Relaxed structures from a DFT study of P on Ge's site at the 30° Shockley partial in Ge (Fd-3m)

They can include metastable forms and reference structures, such as a clean host or a free molecule. Learned potentials proposed many of the starting structures, and made any amorphous part.

The defect in the dipole's cell (Ge575P, charge +1), relaxed in r2SCAN:
576
Lattice="21.4749 -19.7064 0.976 20.3655 19.7064 -0.8394 0 0 16.0607" pbc="T T T"
Ge 12.521 9.423 -0.333
Ge 28.761 10.256 -0.274
Ge 17.221 6.141 -0.165
Ge 26.494 6.962 -0.188
Ge 19.52 9.41 -0.16
Ge 26.456 9.409 -0.194
Ge 14.865 10.237 -0.211
Ge 14.877 12.706 -0.19
Ge 21.942 2.857 -0.055
Ge 17.278 3.683 -0.095
Ge 24.239 3.695 -0.073
Ge 24.185 6.156 -0.133
Ge 19.542 6.953 -0.139
Ge 21.826 10.247 -0.14
Ge 21.857 12.7 -0.126
Ge 17.214 13.52 -0.13
Ge 24.172 13.518 -0.148
Ge 24.208 15.974 -0.078
Ge 17.279 15.979 -0.044
Ge 19.624 16.793 -0.015
Ge 19.745 -0.418 0.086
Ge 15.2 0.403 0.072
Ge 22.044 0.401 0.063
Ge 12.935 -0.43 0.152
Ge 12.971 -2.901 0.286
Ge 26.888 -2.863 0.267
Ge 29.327 -6.947 0.425
Ge 10.75 -6.302 0.459
Ge 31.662 -6.089 0.527
Ge 10.742 -3.895 0.458
Ge 31.666 -3.592 0.465
Ge 8.412 -7.021 0.582
Ge 6.145 -2.893 0.7
Ge 34.037 -2.831 0.879
Ge 6.204 -0.408 0.878
Ge 3.947 0.427 0.977
Ge 41.296 -0.435 1.116
Ge 39.012 0.412 1.173
Ge 4.233 2.886 1.204
Ge 34.261 -0.384 1.349
Ge 6.603 3.686 1.283
Ge 6.648 6.154 1.369
Ge 34.563 3.768 1.495
Ge 34.585 6.206 1.538
Ge 8.997 6.941 1.58
Ge 11.348 10.271 1.641
Ge 32.259 3 1.717
Ge 13.712 6.137 1.748
Ge 29.961 7.011 1.671
Ge 29.946 9.449 1.693
Ge 9.601 -0.652 1.793
Ge 11.435 2.812 1.753
Ge 13.757 3.671 1.832
Ge 27.671 6.152 1.803
Ge 16.043 6.958 1.827
Ge 16.042 9.42 1.819
Ge 25.314 10.241 1.84
Ge 18.378 10.25 1.845
Ge 25.323 12.685 1.837
Ge 18.456 2.859 1.937
Ge 25.419 2.865 1.925
Ge 20.77 3.669 1.942
Ge 27.712 3.699 1.86
Ge 20.708 6.124 1.875
Ge 23.013 6.948 1.894
Ge 22.989 9.417 1.879
Ge 18.363 12.706 1.885
Ge 20.694 13.495 1.891
Ge 30.09 -0.392 2.018
Ge 25.551 0.409 2.017
Ge 20.761 15.964 1.992
Ge 23.078 16.805 1.956
Ge 16.287 -0.421 2.133
Ge 23.253 -0.42 2.059
Ge 11.751 0.385 2.133
Ge 18.586 0.405 2.092
Ge 18.766 -16.82 2.193
Ge 21.088 -15.988 2.172
Ge 21.139 -13.529 2.247
Ge 21.068 -3.692 2.208
Ge 16.422 -2.877 2.225
Ge 23.38 -2.874 2.213
Ge 16.527 -12.688 2.305
Ge 23.465 -12.71 2.263
Ge 16.525 -10.238 2.331
Ge 23.481 -10.248 2.295
Ge 18.837 -9.421 2.291
Ge 25.81 -9.433 2.344
Ge 18.813 -6.966 2.279
Ge 25.798 -6.969 2.323
Ge 14.175 -6.165 2.346
Ge 21.126 -6.148 2.268
Ge 14.13 -3.711 2.291
Ge 28.083 -3.679 2.319
Ge 28.126 -6.145 2.404
Ge 9.585 -3.008 2.433
Ge 30.403 -2.819 2.398
Ge 32.24 0.644 2.357
Ge 30.493 -10.278 2.51
Ge 11.898 -9.459 2.455
Ge 11.884 -7.021 2.479
Ge 32.84 -6.948 2.571
Ge 7.266 -6.213 2.61
Ge 7.279 -3.776 2.654
Ge 35.188 -6.162 2.782
Ge 7.578 0.372 2.803
Ge 35.235 -3.695 2.869
Ge 37.604 -2.895 2.947
Ge 2.831 -0.428 2.979
Ge 0.547 0.414 3.04
Ge 37.893 -0.438 3.174
Ge 35.636 0.4 3.272
Ge 7.801 2.822 3.273
Ge 35.699 2.885 3.448
Ge 10.175 6.081 3.624
Ge 33.431 7.011 3.566
Ge 10.173 3.584 3.686
Ge 31.1 3.885 3.691
Ge 31.094 6.291 3.691
Ge 12.511 6.939 3.726
Ge 12.515 9.423 3.679
Ge 28.799 10.24 3.732
Ge 26.512 6.964 3.821
Ge 26.492 9.413 3.815
Ge 14.853 10.244 3.802
Ge 14.868 12.716 3.831
Ge 14.955 2.861 3.884
Ge 28.871 2.89 3.865
Ge 17.281 3.687 3.924
Ge 24.254 3.674 3.932
Ge 24.209 6.13 3.877
Ge 17.223 6.155 3.854
Ge 19.566 6.948 3.882
Ge 19.554 9.422 3.868
P 21.846 10.235 3.869
Ge 21.859 12.665 3.895
Ge 17.206 13.523 3.899
Ge 24.192 13.493 3.87
Ge 24.214 15.963 3.934
Ge 28.904 0.419 3.998
Ge 21.951 2.857 3.96
Ge 17.263 15.983 3.982
Ge 19.602 16.805 4.002
Ge 19.794 -0.417 4.088
Ge 26.639 -0.413 4.079
Ge 15.079 0.406 4.121
Ge 22.093 0.402 4.065
Ge 22.22 -16.819 4.172
Ge 17.636 -15.983 4.225
Ge 24.56 -15.988 4.196
Ge 17.595 -3.697 4.232
Ge 24.559 -3.697 4.245
Ge 19.897 -2.872 4.205
Ge 12.77 -0.451 4.231
Ge 17.672 -13.525 4.293
Ge 24.62 -13.527 4.275
Ge 19.987 -12.704 4.265
Ge 26.96 -12.715 4.341
Ge 19.993 -10.245 4.296
Ge 15.368 -9.423 4.349
Ge 22.313 -9.428 4.3
Ge 15.347 -6.973 4.341
Ge 22.292 -6.969 4.285
Ge 17.652 -6.151 4.287
Ge 24.614 -6.155 4.314
Ge 12.975 -2.9 4.308
Ge 26.873 -2.863 4.286
Ge 13.069 -10.265 4.431
Ge 26.986 -10.245 4.366
Ge 29.332 -6.947 4.439
Ge 29.326 -9.431 4.488
Ge 10.706 -6.17 4.484
Ge 31.671 -6.093 4.538
Ge 10.687 -3.707 4.49
Ge 31.684 -3.599 4.474
Ge 8.413 -7.02 4.6
Ge 6.181 -2.935 4.707
Ge 6.396 -0.464 4.823
Ge 34.073 -2.854 4.876
Ge 4.098 0.407 4.941
Ge 32.311 0.638 4.924
Ge 41.228 -0.428 5.173
Ge 38.941 0.412 5.246
Ge 4.255 2.877 5.207
Ge 34.448 -0.421 5.255
Ge 6.617 3.679 5.277
Ge 6.657 6.15 5.373
Ge 34.586 3.777 5.477
Ge 34.593 6.213 5.548
Ge 32.292 2.99 5.599
Ge 9.003 6.94 5.59
Ge 29.956 7.017 5.738
Ge 29.945 9.453 5.738
Ge 11.347 10.273 5.656
Ge 11.404 2.794 5.783
Ge 13.701 6.125 5.766
Ge 27.665 6.155 5.828
Ge 16.035 6.95 5.846
Ge 16.039 9.413 5.808
Ge 22.99 9.422 5.849
Ge 25.315 10.238 5.813
Ge 30.266 -0.365 5.926
Ge 13.739 3.653 5.852
Ge 27.706 3.702 5.869
Ge 20.712 6.126 5.904
Ge 23.016 6.952 5.861
Ge 18.377 10.245 5.882
Ge 18.369 12.701 5.901
Ge 25.318 12.682 5.874
Ge 20.699 13.494 5.926
Ge 18.462 2.861 5.951
Ge 25.414 2.866 5.952
Ge 20.774 3.67 5.956
Ge 20.768 15.965 5.974
Ge 23.088 16.806 5.964
Ge 16.325 -0.422 6.099
Ge 23.224 -0.421 6.109
Ge 18.615 0.406 6.073
Ge 25.513 0.41 6.084
Ge 18.754 -16.819 6.218
Ge 21.079 -15.986 6.195
Ge 21.065 -3.693 6.227
Ge 16.428 -2.878 6.231
Ge 23.375 -2.875 6.232
Ge 21.134 -13.526 6.266
Ge 16.533 -12.685 6.315
Ge 23.46 -12.703 6.282
Ge 16.527 -10.236 6.346
Ge 23.481 -10.241 6.312
Ge 18.838 -9.42 6.309
Ge 18.811 -6.966 6.299
Ge 25.805 -6.96 6.337
Ge 21.124 -6.149 6.286
Ge 14.136 -3.714 6.312
Ge 28.101 -3.66 6.33
Ge 11.576 0.359 6.256
Ge 11.898 -9.463 6.443
Ge 25.813 -9.426 6.361
Ge 11.889 -7.027 6.442
Ge 14.181 -6.167 6.354
Ge 28.137 -6.132 6.415
Ge 30.434 -2.801 6.398
Ge 30.495 -10.28 6.524
Ge 32.835 -6.947 6.591
Ge 7.258 -6.218 6.633
Ge 9.552 -2.996 6.581
Ge 7.257 -3.783 6.704
Ge 35.179 -6.156 6.809
Ge 35.221 -3.686 6.904
Ge 2.9 -0.425 6.934
Ge 7.391 0.411 6.925
Ge 37.582 -2.885 6.975
Ge 0.614 0.415 7.008
Ge 37.741 -0.417 7.24
Ge 9.53 -0.645 7.256
Ge 7.765 2.846 7.304
Ge 35.439 0.449 7.357
Ge 35.655 2.916 7.473
Ge 10.167 6.086 7.643
Ge 33.434 7.012 7.58
Ge 10.155 3.591 7.707
Ge 31.157 3.7 7.69
Ge 31.141 6.163 7.697
Ge 12.507 6.94 7.742
Ge 12.522 9.423 7.688
Ge 28.76 10.256 7.741
Ge 26.494 6.961 7.837
Ge 26.455 9.409 7.827
Ge 14.866 10.238 7.81
Ge 14.878 12.707 7.839
Ge 29.072 0.446 7.95
Ge 14.963 2.852 7.896
Ge 28.869 2.893 7.874
Ge 17.278 3.683 7.937
Ge 24.238 3.695 7.941
Ge 17.222 6.141 7.87
Ge 24.185 6.157 7.889
Ge 19.543 6.953 7.901
Ge 19.521 9.41 7.893
Ge 21.828 10.247 7.88
Ge 21.857 12.7 7.927
Ge 17.214 13.521 7.913
Ge 24.172 13.518 7.892
Ge 21.942 2.857 7.979
Ge 17.279 15.98 7.985
Ge 24.208 15.974 7.957
Ge 19.623 16.797 8.005
Ge 19.745 -0.418 8.117
Ge 26.765 -0.41 8.061
Ge 15.2 0.403 8.103
Ge 22.044 0.401 8.094
Ge 22.236 -16.818 8.179
Ge 17.615 -15.985 8.247
Ge 24.574 -15.99 8.199
Ge 17.586 -3.694 8.25
Ge 19.889 -2.873 8.222
Ge 12.935 -0.43 8.183
Ge 17.662 -13.526 8.311
Ge 24.627 -13.528 8.282
Ge 19.981 -12.705 8.283
Ge 19.994 -10.246 8.312
Ge 22.315 -9.426 8.317
Ge 22.298 -6.966 8.3
Ge 17.64 -6.15 8.305
Ge 24.621 -6.149 8.328
Ge 24.567 -3.689 8.258
Ge 12.971 -2.901 8.316
Ge 26.888 -2.862 8.298
Ge 26.968 -12.723 8.351
Ge 26.989 -10.25 8.379
Ge 13.05 -10.247 8.448
Ge 15.361 -9.429 8.365
Ge 15.335 -6.978 8.359
Ge 29.326 -9.431 8.502
Ge 29.327 -6.946 8.456
Ge 10.75 -6.301 8.489
Ge 10.741 -3.895 8.488
Ge 31.665 -3.591 8.496
Ge 8.412 -7.021 8.615
Ge 31.662 -6.088 8.557
Ge 6.144 -2.893 8.733
Ge 34.036 -2.831 8.91
Ge 6.204 -0.408 8.908
Ge 3.948 0.427 9.007
Ge 41.296 -0.433 9.138
Ge 39.012 0.413 9.202
Ge 4.233 2.887 9.233
Ge 6.603 3.688 9.312
Ge 34.261 -0.383 9.379
Ge 6.649 6.155 9.398
Ge 34.563 3.769 9.526
Ge 34.584 6.207 9.569
Ge 8.998 6.941 9.61
Ge 32.257 3.001 9.748
Ge 29.956 7.012 9.7
Ge 29.933 9.449 9.72
Ge 11.353 10.271 9.668
Ge 9.6 -0.652 9.822
Ge 11.434 2.81 9.783
Ge 13.71 6.135 9.777
Ge 27.666 6.156 9.835
Ge 16.027 9.421 9.838
Ge 25.313 10.231 9.85
Ge 13.754 3.67 9.862
Ge 27.709 3.702 9.889
Ge 20.712 6.132 9.917
Ge 16.039 6.957 9.86
Ge 23.022 6.954 9.903
Ge 23.007 9.406 9.881
Ge 18.353 10.24 9.893
Ge 18.373 12.7 9.92
Ge 25.317 12.679 9.878
Ge 20.697 13.522 9.94
Ge 30.09 -0.391 10.049
Ge 25.549 0.416 10.045
Ge 18.456 2.859 9.969
Ge 25.414 2.875 9.953
Ge 20.768 3.676 9.974
Ge 20.754 15.979 10.011
Ge 23.076 16.808 9.989
Ge 23.252 -0.418 10.091
Ge 18.585 0.405 10.122
Ge 18.767 -16.819 10.223
Ge 21.088 -15.987 10.202
Ge 21.068 -3.691 10.239
Ge 23.38 -2.873 10.244
Ge 16.286 -0.422 10.164
Ge 11.75 0.383 10.163
Ge 21.139 -13.528 10.278
Ge 16.526 -12.688 10.336
Ge 23.466 -12.709 10.294
Ge 23.482 -10.247 10.326
Ge 18.836 -9.421 10.323
Ge 18.813 -6.966 10.309
Ge 21.126 -6.148 10.298
Ge 14.129 -3.712 10.321
Ge 16.421 -2.878 10.255
Ge 16.524 -10.238 10.363
Ge 25.812 -9.432 10.374
Ge 25.798 -6.968 10.353
Ge 14.173 -6.166 10.376
Ge 28.126 -6.144 10.436
Ge 28.083 -3.677 10.351
Ge 30.403 -2.818 10.429
Ge 32.239 0.645 10.388
Ge 30.497 -10.278 10.539
Ge 11.889 -9.46 10.483
Ge 11.882 -7.021 10.51
Ge 9.584 -3.008 10.462
Ge 32.842 -6.948 10.601
Ge 7.258 -6.214 10.642
Ge 7.279 -3.776 10.686
Ge 35.19 -6.163 10.813
Ge 7.58 0.376 10.832
Ge 35.237 -3.695 10.899
Ge 37.606 -2.894 10.978
Ge 2.832 -0.425 11.008
Ge 0.547 0.413 11.068
Ge 37.894 -0.437 11.204
Ge 35.637 0.4 11.303
Ge 7.801 2.825 11.302
Ge 35.698 2.886 11.479
Ge 33.428 7.012 11.596
Ge 10.173 3.584 11.716
Ge 31.097 3.887 11.722
Ge 10.176 6.081 11.654
Ge 31.09 6.293 11.721
Ge 12.514 9.423 11.709
Ge 12.51 6.938 11.756
Ge 26.477 9.417 11.846
Ge 14.85 10.242 11.832
Ge 28.787 10.238 11.763
Ge 14.947 2.852 11.914
Ge 28.868 2.893 11.895
Ge 17.215 6.135 11.884
Ge 24.2 6.14 11.907
Ge 19.537 6.953 11.912
Ge 26.505 6.968 11.852
Ge 19.524 9.412 11.896
Ge 21.841 10.237 11.899
Ge 14.87 12.714 11.861
Ge 21.863 12.695 11.928
Ge 17.209 13.521 11.929
Ge 24.18 13.518 11.9
Ge 28.903 0.422 12.029
Ge 21.949 2.859 11.99
Ge 17.27 3.675 11.954
Ge 24.25 3.685 11.962
Ge 17.265 15.982 12.012
Ge 24.229 15.976 11.964
Ge 19.603 16.809 12.032
Ge 19.794 -0.416 12.119
Ge 26.636 -0.406 12.109
Ge 22.092 0.405 12.095
Ge 22.22 -16.82 12.201
Ge 24.56 -15.988 12.226
Ge 19.896 -2.872 12.235
Ge 15.074 0.4 12.152
Ge 17.636 -15.982 12.255
Ge 17.672 -13.525 12.323
Ge 24.621 -13.527 12.305
Ge 19.988 -12.704 12.295
Ge 19.994 -10.245 12.326
Ge 22.314 -9.427 12.33
Ge 22.293 -6.969 12.316
Ge 17.651 -6.151 12.318
Ge 24.614 -6.154 12.344
Ge 17.594 -3.698 12.262
Ge 24.559 -3.696 12.276
Ge 12.972 -2.903 12.338
Ge 26.872 -2.858 12.316
Ge 12.766 -0.456 12.262
Ge 26.961 -12.715 12.372
Ge 26.989 -10.245 12.396
Ge 15.362 -9.423 12.379
Ge 15.345 -6.973 12.371
Ge 13.06 -10.264 12.461
Ge 29.33 -9.431 12.518
Ge 29.334 -6.947 12.469
Ge 10.701 -6.172 12.514
Ge 10.684 -3.709 12.521
Ge 31.685 -3.599 12.504
Ge 8.408 -7.021 12.631
Ge 31.672 -6.093 12.568
Ge 6.187 -2.923 12.738
Ge 34.075 -2.855 12.907
Ge 6.402 -0.456 12.854
Ge 4.1 0.408 12.971
Ge 32.311 0.638 12.954
Ge 41.227 -0.426 13.203
Ge 4.256 2.877 13.237
Ge 34.448 -0.422 13.285
Ge 38.941 0.414 13.276
Ge 6.617 3.679 13.308
Ge 6.658 6.15 13.403
Ge 34.586 3.777 13.507
Ge 32.291 2.99 13.628
Ge 34.592 6.213 13.577
Ge 9.004 6.94 13.621
Ge 11.35 10.272 13.689
Ge 11.403 2.792 13.813
Ge 13.699 6.123 13.797
Ge 29.952 7.018 13.77
Ge 16.025 9.414 13.849
Ge 29.934 9.454 13.772
Ge 13.736 3.651 13.882
Ge 27.703 3.705 13.901
Ge 20.714 6.133 13.923
Ge 27.66 6.159 13.857
Ge 16.031 6.949 13.873
Ge 23.024 6.954 13.912
Ge 23.005 9.405 13.91
Ge 18.352 10.234 13.893
Ge 25.311 10.227 13.864
Ge 18.377 12.694 13.927
Ge 25.312 12.675 13.893
Ge 20.702 13.519 13.937
Ge 30.265 -0.365 13.955
Ge 18.461 2.859 13.98
Ge 25.409 2.876 13.984
Ge 20.771 3.677 13.984
Ge 20.763 15.977 14.015
Ge 23.088 16.809 13.992
Ge 16.324 -0.423 14.129
Ge 23.224 -0.419 14.139
Ge 18.613 0.406 14.103
Ge 25.511 0.417 14.116
Ge 18.754 -16.818 14.248
Ge 21.08 -15.988 14.226
Ge 21.135 -13.528 14.297
Ge 16.532 -12.685 14.345
Ge 23.461 -12.704 14.313
Ge 23.482 -10.242 14.342
Ge 18.837 -9.42 14.338
Ge 18.811 -6.966 14.329
Ge 21.123 -6.149 14.316
Ge 14.135 -3.715 14.342
Ge 21.064 -3.692 14.257
Ge 16.427 -2.879 14.261
Ge 23.375 -2.874 14.262
Ge 11.575 0.357 14.286
Ge 16.525 -10.236 14.375
Ge 25.814 -9.426 14.391
Ge 25.806 -6.96 14.367
Ge 14.179 -6.169 14.384
Ge 28.137 -6.132 14.444
Ge 28.101 -3.66 14.359
Ge 30.435 -2.801 14.428
Ge 11.891 -9.464 14.476
Ge 11.887 -7.027 14.472
Ge 30.497 -10.28 14.557
Ge 32.836 -6.948 14.622
Ge 9.551 -2.998 14.612
Ge 7.251 -6.22 14.662
Ge 7.256 -3.785 14.733
Ge 35.18 -6.157 14.839
Ge 35.223 -3.687 14.935
Ge 37.584 -2.885 15.005
Ge 2.901 -0.423 14.965
Ge 0.613 0.412 15.041
Ge 7.393 0.414 14.957
Ge 9.53 -0.646 15.287
Ge 37.742 -0.417 15.27
Ge 7.765 2.847 15.336
Ge 35.44 0.449 15.387
Ge 35.655 2.915 15.503
Ge 33.434 7.012 15.61
Ge 10.155 3.592 15.738
Ge 31.157 3.7 15.72
Ge 10.167 6.086 15.675
Ge 31.141 6.162 15.726
Ge 12.507 6.94 15.773
Ge 14.963 2.852 15.926
Ge 28.869 2.893 15.903
Ge 29.072 0.446 15.98
Ge 26.764 -0.41 16.09
Ge 22.235 -16.821 16.211
Ge 24.573 -15.991 16.23
Ge 17.615 -15.985 16.277
Ge 17.662 -13.526 16.341
Ge 24.627 -13.529 16.313
Ge 19.981 -12.706 16.313
Ge 19.994 -10.246 16.341
Ge 22.314 -9.426 16.346
Ge 22.298 -6.967 16.33
Ge 17.64 -6.15 16.335
Ge 17.586 -3.694 16.28
Ge 24.567 -3.689 16.288
Ge 19.889 -2.873 16.252
Ge 26.967 -12.724 16.381
Ge 26.988 -10.251 16.41
Ge 15.361 -9.429 16.395
Ge 15.335 -6.978 16.389
Ge 24.621 -6.15 16.358
Ge 13.051 -10.248 16.477
Ge 29.325 -9.432 16.532
